Relaxed surfaces of BN (P63mc)

Miller indices refer to the conventional cell with roughly a = 2.5 Å, c = 4.2 Å. A slab's termination, or an adsorbate's site, needn't be the most stable one. Unless it was free, the lattice is the bulk crystal's, which may come from another functional.

A (11-20) slab (18 B and 18 N atoms), relaxed in r2SCAN+rVV10:
36
Lattice="4.2047 0 0 0 4.4026 0 0 0 23.3474" pbc="T T F"
N 3.6 1.519 6.626
N 1.497 2.883 6.626
B 2.201 1.63 6.796
B 0.099 2.773 6.796
N 1.563 0.721 7.82
B 4.196 0.725 7.802
B 2.094 3.678 7.802
N 3.665 3.682 7.82
B 2.104 1.471 9.142
N 3.676 1.463 9.135
B 0.001 2.931 9.142
N 1.573 2.94 9.135
N 1.572 0.733 10.4
B 4.201 0.735 10.399
B 2.099 3.668 10.399
N 3.674 3.67 10.4
B 2.101 1.469 11.674
N 3.675 1.467 11.674
N 1.573 2.936 11.674
B 4.204 2.934 11.674
N 1.572 0.733 12.947
B 4.201 0.735 12.948
B 2.099 3.668 12.948
N 3.674 3.67 12.947
B 2.104 1.471 14.206
N 3.676 1.463 14.212
B 0.001 2.931 14.206
N 1.573 2.94 14.212
N 1.563 0.721 15.527
B 4.196 0.725 15.545
B 2.094 3.678 15.545
N 3.665 3.682 15.527
B 2.201 1.63 16.552
B 0.099 2.773 16.552
N 3.6 1.519 16.722
N 1.497 2.883 16.722
